Relaxed crystal structures

FeIr3 (I4/mmm), relaxed in r2SCAN:
{"group": "I4/mmm", "cell": {"a": 3.813, "c": 7.587}, "sites": [["Fe", "2a", 0, 0, 0], ["Ir", "2b", 0, 0, 0.5], ["Ir", "4d", 0, 0.5, 0.25]]}

FeIr3 (P4/mmm), relaxed in r2SCAN:
{"group": "P4/mmm", "cell": {"a": 2.721, "c": 7.407}, "sites": [["Fe", "1a", 0, 0, 0], ["Ir", "2h", 0.5, 0.5, 0.2412], ["Ir", "1b", 0, 0, 0.5]]}

FeRu3 (P63/mmc), relaxed in r2SCAN:
{"group": "P6_3/mmc", "cell": {"a": 5.34, "c": 4.242}, "sites": [["Fe", "2c", "1/3", "2/3", 0.25], ["Ru", "6h", 0.8306, 0.6612, 0.25]]}

FeOs3 (P63/mmc), relaxed in r2SCAN:
{"group": "P6_3/mmc", "cell": {"a": 5.385, "c": 4.244}, "sites": [["Fe", "2c", "1/3", "2/3", 0.25], ["Os", "6h", 0.8296, 0.6592, 0.25]]}

FeRh3 (Pm-3m), relaxed in r2SCAN:
{"group": "Pm-3m", "cell": {"a": 3.777}, "sites": [["Fe", "1a", 0, 0, 0], ["Rh", "3c", 0, 0.5, 0.5]]}

FeIr3 (Cmmm), relaxed in r2SCAN:
{"group": "Cmmm", "cell": {"a": 7.515, "b": 5.42, "c": 2.714}, "sites": [["Fe", "2a", 0, 0, 0], ["Ir", "2b", 0.5, 0, 0], ["Ir", "4f", 0.25, 0.25, 0.5]]}

FeRh3 (Cmmm), relaxed in r2SCAN:
{"group": "Cmmm", "cell": {"a": 7.419, "b": 5.377, "c": 2.699}, "sites": [["Fe", "2a", 0, 0, 0], ["Rh", "2b", 0.5, 0, 0], ["Rh", "4f", 0.25, 0.25, 0.5]]}

Zr3Fe (C2/m), relaxed in r2SCAN:
{"group": "C2/m", "cell": {"a": 11.044, "b": 3.307, "c": 8.852, "beta": 91.85}, "sites": [["Zr", "4i", 0.0717, 0, 0.2599], ["Zr", "4i", 0.3594, 0, 0.4363], ["Zr", "4i", 0.3662, 0, 0.0535], ["Fe", "4i", 0.238, 0, 0.7635]]}

FeRh3 (P63/mmc), relaxed in r2SCAN:
{"group": "P6_3/mmc", "cell": {"a": 5.366, "c": 4.317}, "sites": [["Fe", "2c", "1/3", "2/3", 0.25], ["Rh", "6h", 0.832, 0.664, 0.25]]}

FeRh3 (P63/mmc), relaxed in r2SCAN:
{"group": "P6_3/mmc", "cell": {"a": 5.357, "c": 8.662}, "sites": [["Fe", "2a", 0, 0, 0], ["Fe", "2c", "1/3", "2/3", 0.25], ["Rh", "6g", 0.5, 0, 0], ["Rh", "6h", 0.8359, 0.6718, 0.25]]}

FeRh3 (I4/mmm), relaxed in r2SCAN:
{"group": "I4/mmm", "cell": {"a": 3.786, "c": 7.512}, "sites": [["Fe", "2a", 0, 0, 0], ["Rh", "2b", 0, 0, 0.5], ["Rh", "4d", 0, 0.5, 0.25]]}
